Relaxed structures from a DFT study of a free-standing (111) film of 5 cation layers cut from polar orthorhombic (Pca21) ZrO2; polar axis c, 1×2 cell, with 1 × (OH⁻ added on the positive face and H⁺ added on the negative face) per 92 Å² cell

They can include metastable forms, forms that only their symmetry keeps from distorting, and reference structures, such as a clean host or a free molecule. Many lattices were held, and may come from another functional. Learned potentials proposed many of the starting structures, and made any amorphous part.

A film (2 H, 81 O and 40 Zr atoms), relaxed in r2SCAN+rVV10:
123
Lattice="7.1749 0 0 7.1432 12.7555 0 0 0 30.1" pbc="T T F"
H 9.27 11.646 7.023
O 9.245 10.927 7.663
O 0.77 0.332 8.154
O 8.722 5.759 8.242
O 4.603 6.397 8.159
O 12.29 12.152 8.169
O 3.608 2.61 8.368
O 7.187 8.843 8.35
O 6.889 2.69 8.834
Zr 7.191 11.301 8.841
Zr 3.502 4.927 8.988
O 10.521 8.868 8.954
Zr 5.245 1.304 9.092
Zr 1.818 1.727 9.102
Zr 8.76 7.725 9.136
Zr 5.388 8.033 9.108
Zr 10.775 11.008 9.186
Zr 7.269 4.651 9.385
O 3.35 0.3 9.728
O 12.67 10.129 9.816
O 6.94 6.67 9.857
O 9.057 3.747 9.953
O 5.176 4.515 10.037
O 8.64 10.979 10.143
O 6.428 0.056 10.309
O 10.038 6.404 10.338
O 4.7 2.031 11.015
O 1.563 1.452 11.123
O 5.139 7.853 11.138
O 8.277 8.427 11.053
O 10.814 10.992 11.376
O 7.25 4.617 11.481
Zr 3.483 0.445 11.898
Zr 5.355 3.696 12.035
Zr 7.047 6.862 11.995
Zr 8.944 10.101 12.044
Zr 12.419 9.786 12.086
Zr 7.171 0.238 12.205
Zr 8.868 3.362 12.164
O 3.381 4.489 12.201
Zr 10.754 6.642 12.243
O 6.931 10.875 12.245
O 10.541 8.689 12.748
O 6.966 2.294 12.756
O 5.444 5.801 12.846
O 9.039 12.182 12.843
O 5.16 0.124 12.952
O 8.753 6.513 12.986
O 2.926 2.017 13.222
O 6.453 8.423 13.246
O 11.803 10.453 14.024
O 5.162 3.488 14.122
O 8.273 4.057 14.055
O 8.728 9.862 14.123
O 7.227 0.251 14.434
O 10.808 6.638 14.454
Zr 7.038 2.469 14.917
Zr 10.615 8.864 14.91
Zr 8.956 5.736 15.038
Zr 12.516 12.107 15.004
O 3.375 0.13 15.141
Zr 5.249 5.393 15.101
O 6.951 6.507 15.114
Zr 8.816 11.78 15.084
Zr 3.583 2.271 15.185
Zr 7.151 8.654 15.191
O 3.358 4.315 15.736
O 6.92 10.69 15.715
O 5.429 1.443 15.794
O 9.003 7.828 15.813
O 1.586 2.113 15.902
O 5.147 8.508 15.926
O 6.491 4.066 16.22
O 10.045 10.438 16.221
O 4.672 6.049 17.027
O 8.229 12.422 17.014
O 8.755 5.525 17.12
O 12.323 11.888 17.094
O 3.638 2.291 17.4
O 7.188 8.659 17.407
Zr 3.437 4.487 17.885
Zr 7.004 10.872 17.856
Zr 1.786 1.352 17.958
Zr 5.34 7.731 17.98
Zr 5.229 1.052 18.104
O 6.949 2.136 18.051
Zr 8.799 7.453 18.116
O 10.524 8.527 18.094
Zr 7.167 4.298 18.165
Zr 10.728 10.717 18.152
O 6.915 6.325 18.701
O 10.488 12.722 18.682
O 9.003 3.452 18.77
O 12.57 9.845 18.778
O 5.168 4.096 18.899
O 8.721 10.467 18.884
O 10.095 6.097 19.202
O 13.635 12.421 19.205
O 1.505 1.147 19.986
O 4.671 1.703 19.991
O 8.197 8.078 20.015
O 5.152 7.571 20.063
O 7.213 4.341 20.399
O 10.779 10.718 20.362
Zr 5.319 3.471 20.898
Zr 7.003 6.455 20.914
Zr 12.297 9.408 20.927
Zr 8.907 9.857 20.874
Zr 3.407 0.199 20.999
Zr 8.788 2.91 20.995
O 3.3 4.139 21.038
Zr 10.579 6.345 21.14
O 6.871 10.42 21.145
Zr 14.135 12.73 21.14
O 6.869 2.109 21.66
O 5.277 5.488 21.68
O 10.432 8.527 21.653
O 8.828 11.861 21.666
O 8.72 6.14 21.879
O 12.3 12.436 21.857
O 2.796 1.733 22.109
O 6.263 8.029 22.263
H 6.711 8.268 23.077

A film (2 H, 81 O and 40 Zr atoms), relaxed in r2SCAN+rVV10:
123
Lattice="7.1749 0 0 7.1432 12.7555 0 0 0 30.1" pbc="T T F"
H 8.705 3.79 6.98
O 8.124 3.345 7.607
O 4.648 6.394 8.14
O 0.893 0.118 8.233
O 8.817 5.891 8.253
O 12.263 12.109 8.265
O 3.624 2.597 8.428
O 7.124 8.863 8.38
O 10.528 8.951 8.794
Zr 1.704 1.779 9.034
Zr 3.498 4.979 9.031
Zr 5.381 7.987 9.115
Zr 6.999 11.365 9.08
Zr 5.094 1.371 9.218
Zr 8.754 7.774 9.152
Zr 7.313 4.583 9.286
O 6.793 2.505 9.371
Zr 10.84 10.992 9.382
O 3.32 0.281 9.834
O 6.975 6.627 9.826
O 9.097 3.819 10.036
O 5.189 4.529 10.029
O 12.614 10.084 9.967
O 8.758 10.794 9.952
O 10.107 6.505 10.347
O 13.504 12.744 10.419
O 1.534 1.472 11.142
O 4.593 2.06 11.128
O 8.263 8.411 11.089
O 5.171 7.818 11.169
O 7.252 4.635 11.488
O 10.806 10.993 11.479
Zr 3.44 0.476 11.981
Zr 5.386 3.73 12.041
Zr 7.061 6.811 11.969
Zr 8.93 10.087 12.07
Zr 8.857 3.379 12.165
O 3.39 4.507 12.231
Zr 12.443 9.734 12.176
O 6.961 10.861 12.189
Zr 7.167 0.288 12.281
Zr 10.765 6.632 12.286
O 6.95 2.319 12.793
O 10.544 8.682 12.783
O 5.462 5.799 12.892
O 9 12.172 12.865
O 5.153 0.134 13.01
O 8.756 6.51 13.011
O 2.846 2.021 13.295
O 6.471 8.402 13.28
O 5.146 3.488 14.145
O 8.245 4.077 14.09
O 8.73 9.86 14.143
O 11.832 10.436 14.077
O 7.227 0.257 14.473
O 10.808 6.641 14.495
Zr 7.034 2.49 14.957
Zr 10.61 8.857 14.955
Zr 12.51 12.117 15.046
Zr 5.244 5.389 15.133
Zr 8.945 5.735 15.066
Zr 8.811 11.771 15.127
O 3.366 0.126 15.164
Zr 3.576 2.28 15.221
O 6.945 6.507 15.176
Zr 7.144 8.644 15.227
O 6.922 10.688 15.75
O 5.423 1.445 15.833
O 3.35 4.318 15.77
O 8.997 7.831 15.849
O 1.574 2.127 15.952
O 5.142 8.505 15.967
O 6.471 4.062 16.264
O 10.038 10.435 16.255
O 8.225 12.422 17.049
O 4.662 6.049 17.067
O 12.315 11.887 17.132
O 8.748 5.521 17.157
O 3.631 2.292 17.437
O 7.182 8.658 17.448
Zr 3.429 4.489 17.92
Zr 6.996 10.869 17.893
Zr 1.778 1.355 17.997
Zr 5.333 7.728 18.02
Zr 5.221 1.054 18.143
O 6.94 2.137 18.097
O 10.516 8.525 18.131
Zr 7.16 4.298 18.21
Zr 8.791 7.448 18.151
Zr 10.721 10.717 18.193
O 6.908 6.324 18.741
O 10.48 12.722 18.719
O 8.997 3.453 18.813
O 12.562 9.844 18.816
O 5.158 4.097 18.942
O 8.713 10.467 18.92
O 10.086 6.095 19.242
O 13.628 12.42 19.241
O 1.498 1.147 20.026
O 4.662 1.702 20.032
O 5.144 7.571 20.104
O 8.189 8.076 20.052
O 7.206 4.341 20.442
O 10.77 10.716 20.398
Zr 5.31 3.471 20.939
Zr 8.897 9.855 20.91
Zr 3.398 0.197 21.04
Zr 8.779 2.908 21.039
Zr 6.996 6.456 20.956
Zr 12.287 9.408 20.967
O 3.291 4.138 21.09
Zr 10.569 6.343 21.18
O 6.863 10.419 21.179
Zr 14.127 12.728 21.176
O 6.86 2.108 21.699
O 5.269 5.489 21.72
O 10.423 8.528 21.692
O 8.819 11.859 21.703
O 8.711 6.142 21.923
O 12.292 12.431 21.896
O 2.787 1.729 22.153
O 6.256 8.031 22.304
H 6.701 8.268 23.12

A film (2 H, 81 O and 40 Zr atoms), relaxed in r2SCAN+rVV10:
123
Lattice="7.1749 0 0 7.1432 12.7555 0 0 0 29.8" pbc="T T F"
H 9.272 11.651 7.011
O 9.247 10.929 7.65
O 0.77 0.333 8.14
O 4.604 6.402 8.141
O 8.723 5.763 8.228
O 12.292 12.153 8.154
O 3.609 2.607 8.348
O 7.188 8.848 8.334
O 6.891 2.693 8.817
Zr 7.192 11.303 8.829
O 10.523 8.871 8.94
Zr 3.503 4.934 8.972
Zr 5.247 1.305 9.076
Zr 1.821 1.729 9.086
Zr 8.762 7.73 9.122
Zr 5.389 8.037 9.093
Zr 10.776 11.011 9.173
Zr 7.271 4.654 9.367
O 3.352 0.301 9.715
O 6.941 6.675 9.84
O 12.671 10.132 9.804
O 9.06 3.749 9.935
O 5.178 4.516 10.017
O 8.641 10.982 10.132
O 6.426 0.059 10.298
O 10.041 6.407 10.323
O 4.699 2.035 10.999
O 8.282 8.431 11.038
O 1.565 1.454 11.107
O 5.139 7.858 11.123
O 10.815 10.995 11.364
O 7.252 4.62 11.462
Zr 3.486 0.446 11.884
Zr 5.356 3.701 12.014
Zr 7.048 6.867 11.978
Zr 8.945 10.105 12.035
Zr 8.869 3.365 12.144
Zr 12.419 9.789 12.071
Zr 7.172 0.24 12.195
O 3.382 4.492 12.185
Zr 10.755 6.649 12.23
O 6.933 10.878 12.234
O 6.966 2.298 12.737
O 10.542 8.694 12.741
O 5.446 5.804 12.827
O 9.042 12.185 12.833
O 5.159 0.129 12.943
O 8.754 6.515 12.967
O 2.927 2.02 13.204
O 6.461 8.43 13.226
O 8.271 4.059 14.036
O 11.803 10.459 14.011
O 5.165 3.49 14.102
O 8.733 9.871 14.116
O 7.228 0.255 14.421
O 10.812 6.642 14.439
Zr 7.035 2.48 14.897
Zr 10.617 8.873 14.908
Zr 8.959 5.739 15.018
Zr 12.518 12.105 14.995
O 3.376 0.137 15.136
Zr 5.253 5.397 15.087
O 6.952 6.512 15.098
Zr 8.818 11.783 15.079
Zr 3.591 2.277 15.157
Zr 7.157 8.659 15.173
O 3.358 4.316 15.71
O 6.919 10.692 15.705
O 5.431 1.444 15.778
O 9.005 7.826 15.793
O 1.588 2.114 15.876
O 5.156 8.511 15.902
O 6.485 4.066 16.21
O 10.05 10.453 16.224
O 4.667 6.05 17.01
O 8.204 12.429 17.004
O 8.748 5.51 17.091
O 12.329 11.885 17.095
O 3.636 2.299 17.375
O 7.208 8.679 17.389
Zr 1.775 1.369 17.898
Zr 3.436 4.492 17.861
Zr 7.005 10.858 17.854
O 6.955 2.137 18.029
Zr 5.353 7.735 17.958
Zr 5.234 1.065 18.066
Zr 8.801 7.44 18.1
O 10.517 8.539 18.06
Zr 7.166 4.33 18.172
Zr 10.745 10.694 18.174
O 10.467 12.739 18.642
O 6.927 6.348 18.688
O 9.003 3.441 18.76
O 12.58 9.828 18.777
O 5.163 4.088 18.876
O 8.737 10.515 18.915
O 10.059 6.072 19.172
O 13.61 12.439 19.197
O 1.496 1.131 19.97
O 4.69 1.676 19.979
O 5.066 7.509 19.982
O 8.225 8.121 19.982
O 7.204 4.309 20.377
O 10.816 10.79 20.422
Zr 3.331 0.213 20.859
Zr 5.338 3.482 20.875
Zr 8.903 9.864 20.895
Zr 8.789 2.952 20.965
O 3.31 4.118 20.998
Zr 6.982 6.571 20.998
Zr 12.35 9.286 20.988
Zr 10.575 6.328 21.111
O 6.837 10.567 21.093
Zr 14.228 12.733 21.07
O 10.433 8.53 21.632
O 6.872 2.079 21.667
O 5.27 5.475 21.681
O 8.838 11.903 21.666
O 8.742 6.092 21.844
O 2.813 1.721 22.052
O 6.362 8.114 22.098
O 12.284 12.588 22.082
H 5.091 0.489 22.789
